Relaxed surfaces of Nb2Se3 (P21/m)

Miller indices refer to the conventional cell with roughly a = 6.5 Å, b = 3.4 Å, c = 9.2 Å, beta = 103.4°. A slab's termination, or an adsorbate's site, needn't be the most stable one. Unless it was free, the lattice is the bulk crystal's, which may come from another functional.

A (10-1) slab with O added as an adsorbate (Nb16OSe24), relaxed in RPBE with the first 24 atoms held:
41
Lattice="6.9479 0 0 0 10.0797 0 0 0 24.6608" pbc="T T F"
Se 0.868 1.474 5.066
Se 4.342 1.474 5.066
Se 2.605 8.445 5.16
Se 6.079 8.445 5.16
Se 2.605 4.669 5.317
Se 6.079 4.669 5.317
Nb 0.868 6.548 5.914
Nb 4.342 6.548 5.914
Nb 2.605 2.195 6.863
Nb 6.079 2.195 6.863
Nb 0.868 9.709 6.87
Nb 4.342 9.709 6.87
Nb 2.605 5.357 7.823
Nb 6.079 5.357 7.823
Se 0.868 7.236 8.418
Se 4.342 7.236 8.418
Se 0.868 3.458 8.572
Se 4.342 3.458 8.572
Se 2.605 0.35 8.667
Se 6.079 0.35 8.667
Se 0.868 6.824 13.494
Se 4.342 6.824 13.494
Se 2.605 3.717 13.589
Se 6.079 3.717 13.589
Se 6.08 9.958 13.878
Se 2.606 0.029 14.095
Nb 0.734 1.833 14.395
Nb 4.478 1.833 14.393
Nb 0.944 4.99 15.294
Nb 4.267 4.991 15.294
Nb 2.607 7.524 15.335
Nb 6.08 7.501 15.323
Nb 6.082 0.641 16.362
Se 0.862 2.573 16.819
Se 4.353 2.571 16.818
Nb 2.607 0.526 17.09
Se 6.08 5.625 17.089
Se 0.802 8.671 17.088
Se 4.411 8.672 17.087
Se 2.606 5.697 17.161
O 2.607 0.63 18.803

A (10-1) slab with CO added as an adsorbate (CNb16OSe24), relaxed in RPBE with the first 24 atoms held:
42
Lattice="6.9479 0 0 0 10.0797 0 0 0 24.6608" pbc="T T F"
Se 0.868 1.474 5.066
Se 4.342 1.474 5.066
Se 2.605 8.445 5.16
Se 6.079 8.445 5.16
Se 2.605 4.669 5.317
Se 6.079 4.669 5.317
Nb 0.868 6.548 5.914
Nb 4.342 6.548 5.914
Nb 2.605 2.195 6.863
Nb 6.079 2.195 6.863
Nb 0.868 9.709 6.87
Nb 4.342 9.709 6.87
Nb 2.605 5.357 7.823
Nb 6.079 5.357 7.823
Se 0.868 7.236 8.418
Se 4.342 7.236 8.418
Se 0.868 3.458 8.572
Se 4.342 3.458 8.572
Se 2.605 0.35 8.667
Se 6.079 0.35 8.667
Se 0.868 6.824 13.494
Se 4.342 6.824 13.494
Se 2.605 3.717 13.589
Se 6.079 3.717 13.589
Se 2.606 10.033 13.782
Se 6.08 10.043 13.801
Nb 0.876 1.824 14.384
Nb 4.336 1.824 14.383
Nb 0.858 4.986 15.288
Nb 4.353 4.986 15.287
Nb 2.605 7.551 15.275
Nb 6.079 7.566 15.305
Nb 2.605 0.635 16.288
Nb 6.079 0.644 16.403
Se 0.91 2.553 16.849
Se 4.299 2.553 16.848
Se 0.898 8.769 17.018
Se 4.312 8.768 17.02
Se 2.605 5.711 17.077
Se 6.079 5.71 17.095
C 6.077 0.858 18.542
O 6.075 0.952 19.693
